Relaxed structures from a DFT study of atomic O adsorbed on Mo(110) precovered with 5.3 C per nm²

They can include metastable forms and reference structures, such as a clean host or a free molecule. Learned potentials proposed many of the starting structures, and made any amorphous part.

A slab (C6Mo64O), relaxed in rev-vdW-DF2 with the first 32 atoms held:
71
Lattice="10.9074 0 0 -3.6358 10.2836 0 0 0 20" pbc="T T F"
Mo 0 0 6
Mo 2.727 0 6
Mo 5.454 0 6
Mo 8.181 0 6
Mo -0.909 2.571 6
Mo 1.818 2.571 6
Mo 4.545 2.571 6
Mo 7.272 2.571 6
Mo -1.818 5.142 6
Mo 0.909 5.142 6
Mo 3.636 5.142 6
Mo 6.363 5.142 6
Mo -2.727 7.713 6
Mo 0 7.713 6
Mo 2.727 7.713 6
Mo 5.454 7.713 6
Mo 0.909 1.285 8.226
Mo 3.636 1.285 8.226
Mo 6.363 1.285 8.226
Mo 9.089 1.285 8.226
Mo 0 3.856 8.226
Mo 2.727 3.856 8.226
Mo 5.454 3.856 8.226
Mo 8.181 3.856 8.226
Mo -0.909 6.427 8.226
Mo 1.818 6.427 8.226
Mo 4.545 6.427 8.226
Mo 7.272 6.427 8.226
Mo -1.818 8.998 8.226
Mo 0.909 8.998 8.226
Mo 3.636 8.998 8.226
Mo 6.363 8.998 8.226
Mo 2.719 0.008 10.44
Mo 1.853 2.583 10.407
Mo -1.81 5.12 10.385
Mo 0.887 5.096 10.391
Mo 2.686 7.737 10.448
Mo 8.201 0.027 10.458
Mo -0.901 2.548 10.463
Mo 4.584 2.615 10.517
Mo 7.288 2.559 10.453
Mo 3.637 5.174 10.467
Mo 6.393 5.157 10.469
Mo -2.724 7.723 10.466
Mo 0.002 7.734 10.496
Mo 5.413 7.732 10.478
Mo 7.274 10.267 10.473
Mo 5.455 0.014 10.553
Mo 3.579 1 12.632
Mo 1 1.574 12.626
Mo -0.035 3.841 12.605
Mo 2.801 3.813 12.565
Mo 8.285 3.862 12.64
Mo 9.18 1.134 12.7
Mo 1.622 6.115 12.66
Mo -0.896 6.306 12.651
Mo 7.525 6.353 12.674
Mo -2.004 9.12 12.72
Mo 3.521 9.234 12.663
C 5.403 0.061 12.819
Mo 6.353 1.801 12.781
Mo 5.584 4.549 12.848
Mo 4.128 6.648 12.787
Mo 6.099 8.554 12.806
C 4.562 2.779 12.907
Mo 0.791 8.583 13.009
C 7.162 10.236 13.13
C 2.534 7.692 13.621
C 5.858 6.554 13.743
O 7.971 2.268 13.868
C -0.934 7.914 13.859

A slab (C6Mo64O), relaxed in rev-vdW-DF2 with the first 32 atoms held:
71
Lattice="10.9074 0 0 -3.6358 10.2836 0 0 0 20" pbc="T T F"
Mo 0 0 6
Mo 2.727 0 6
Mo 5.454 0 6
Mo 8.181 0 6
Mo -0.909 2.571 6
Mo 1.818 2.571 6
Mo 4.545 2.571 6
Mo 7.272 2.571 6
Mo -1.818 5.142 6
Mo 0.909 5.142 6
Mo 3.636 5.142 6
Mo 6.363 5.142 6
Mo -2.727 7.713 6
Mo 0 7.713 6
Mo 2.727 7.713 6
Mo 5.454 7.713 6
Mo 0.909 1.285 8.226
Mo 3.636 1.285 8.226
Mo 6.363 1.285 8.226
Mo 9.089 1.285 8.226
Mo 0 3.856 8.226
Mo 2.727 3.856 8.226
Mo 5.454 3.856 8.226
Mo 8.181 3.856 8.226
Mo -0.909 6.427 8.226
Mo 1.818 6.427 8.226
Mo 4.545 6.427 8.226
Mo 7.272 6.427 8.226
Mo -1.818 8.998 8.226
Mo 0.909 8.998 8.226
Mo 3.636 8.998 8.226
Mo 6.363 8.998 8.226
Mo 9.068 5.148 10.377
Mo 6.382 5.196 10.402
Mo 5.417 7.71 10.407
Mo 5.468 0 10.543
Mo 8.198 0.01 10.456
Mo 1.857 2.549 10.479
Mo 4.58 2.556 10.456
Mo 7.27 2.571 10.497
Mo 9.991 2.552 10.469
Mo 0.869 5.13 10.453
Mo 3.634 5.118 10.461
Mo -0.015 7.712 10.451
Mo 2.687 7.678 10.524
Mo 8.172 7.732 10.468
Mo -3.622 10.281 10.463
Mo -0.926 10.261 10.457
Mo -0.262 3.945 12.638
Mo 4.454 6.513 12.564
Mo 7.288 6.468 12.599
Mo 6.22 8.79 12.63
Mo 3.664 9.306 12.646
Mo 3.706 1.059 12.654
Mo 9.228 1.249 12.716
Mo 8.137 3.993 12.675
Mo 5.629 4.221 12.669
Mo -1.058 6.446 12.674
Mo -1.976 9.245 12.728
Mo 1.124 1.797 12.834
Mo 3.121 3.688 12.779
Mo 1.643 5.796 12.817
Mo 0.864 8.522 12.777
C 1.846 10.264 12.818
Mo 6.428 1.719 12.919
C 2.689 7.537 12.907
C 0.008 0.147 13.173
C 4.714 2.617 13.577
C 1.391 3.8 13.738
C -0.787 8.029 13.808
O 8.064 2.367 13.923

A slab (C6Mo64O), relaxed in rev-vdW-DF2 with the first 32 atoms held:
71
Lattice="10.9074 0 0 -3.6358 10.2836 0 0 0 20" pbc="T T F"
Mo 0 0 6
Mo 2.727 0 6
Mo 5.454 0 6
Mo 8.181 0 6
Mo -0.909 2.571 6
Mo 1.818 2.571 6
Mo 4.545 2.571 6
Mo 7.272 2.571 6
Mo -1.818 5.142 6
Mo 0.909 5.142 6
Mo 3.636 5.142 6
Mo 6.363 5.142 6
Mo -2.727 7.713 6
Mo 0 7.713 6
Mo 2.727 7.713 6
Mo 5.454 7.713 6
Mo 0.909 1.285 8.226
Mo 3.636 1.285 8.226
Mo 6.363 1.285 8.226
Mo 9.089 1.285 8.226
Mo 0 3.856 8.226
Mo 2.727 3.856 8.226
Mo 5.454 3.856 8.226
Mo 8.181 3.856 8.226
Mo -0.909 6.427 8.226
Mo 1.818 6.427 8.226
Mo 4.545 6.427 8.226
Mo 7.272 6.427 8.226
Mo -1.818 8.998 8.226
Mo 0.909 8.998 8.226
Mo 3.636 8.998 8.226
Mo 6.363 8.998 8.226
Mo -1.804 5.149 10.38
Mo 6.423 5.139 10.405
Mo 3.664 5.169 10.412
Mo -2.727 7.723 10.425
Mo -0.027 7.715 10.411
Mo 2.704 7.742 10.427
Mo 5.424 0.017 10.534
Mo 8.172 0.003 10.489
Mo 9.991 2.534 10.466
Mo 1.81 2.562 10.483
Mo 4.561 2.597 10.535
Mo 7.285 2.556 10.456
Mo 0.952 5.16 10.483
Mo 5.418 7.711 10.504
Mo -0.947 10.28 10.454
Mo 7.263 10.26 10.515
Mo -0.138 3.941 12.528
Mo 3.588 0.941 12.649
Mo 9.158 1.141 12.631
Mo 8.196 3.906 12.641
Mo 7.504 6.406 12.637
Mo -2.011 9.044 12.595
Mo 2.838 3.869 12.655
Mo 5.55 4.524 12.736
Mo -0.845 6.385 12.656
Mo 0.808 8.419 12.749
Mo 3.45 9.109 12.679
Mo 6.346 1.705 12.766
Mo 3.787 6.479 12.789
Mo 5.987 8.522 12.813
Mo 1.035 1.672 12.9
C 4.572 2.735 12.888
C 1.717 10.239 12.851
C 7.196 10.208 12.908
C 5.688 6.503 13.511
C 2.296 7.463 13.713
O 7.948 2.274 13.83
C 1.293 3.475 13.968
Mo 1.306 5.671 13.962

A slab (C6Mo64), relaxed in rev-vdW-DF2 with the first 32 atoms held:
70
Lattice="10.9074 0 0 -3.6358 10.2836 0 0 0 20" pbc="T T F"
Mo 0 0 6
Mo 2.727 0 6
Mo 5.454 0 6
Mo 8.181 0 6
Mo -0.909 2.571 6
Mo 1.818 2.571 6
Mo 4.545 2.571 6
Mo 7.272 2.571 6
Mo -1.818 5.142 6
Mo 0.909 5.142 6
Mo 3.636 5.142 6
Mo 6.363 5.142 6
Mo -2.727 7.713 6
Mo 0 7.713 6
Mo 2.727 7.713 6
Mo 5.454 7.713 6
Mo 0.909 1.285 8.226
Mo 3.636 1.285 8.226
Mo 6.363 1.285 8.226
Mo 9.089 1.285 8.226
Mo 0 3.856 8.226
Mo 2.727 3.856 8.226
Mo 5.454 3.856 8.226
Mo 8.181 3.856 8.226
Mo -0.909 6.427 8.226
Mo 1.818 6.427 8.226
Mo 4.545 6.427 8.226
Mo 7.272 6.427 8.226
Mo -1.818 8.998 8.226
Mo 0.909 8.998 8.226
Mo 3.636 8.998 8.226
Mo 6.363 8.998 8.226
Mo 7.293 2.566 10.42
Mo -1.796 5.133 10.397
Mo 6.41 5.146 10.41
Mo 3.668 5.167 10.414
Mo -2.724 7.723 10.429
Mo -0.025 7.709 10.411
Mo 2.704 7.737 10.422
Mo 5.422 0.004 10.52
Mo 8.169 0.012 10.475
Mo 10.005 2.526 10.451
Mo 1.815 2.561 10.492
Mo 4.566 2.59 10.527
Mo 0.954 5.151 10.513
Mo 5.42 7.712 10.499
Mo -0.943 10.278 10.461
Mo 7.26 10.258 10.521
Mo 9.162 1.17 12.558
Mo -0.179 3.882 12.568
Mo 8.169 3.895 12.594
Mo -2.001 9.049 12.599
Mo 3.61 0.939 12.656
Mo 6.395 1.698 12.658
Mo 2.872 3.852 12.66
Mo -0.826 6.375 12.672
Mo 7.523 6.403 12.659
Mo 3.468 9.125 12.667
Mo 5.608 4.494 12.774
Mo 3.844 6.473 12.778
Mo 0.801 8.431 12.75
Mo 6.014 8.521 12.81
Mo 1.062 1.653 12.906
C 4.61 2.723 12.897
C 1.74 10.237 12.876
C 7.2 10.213 12.939
C 5.724 6.499 13.542
C 2.327 7.462 13.651
Mo 1.332 5.674 13.897
C 1.313 3.49 13.952
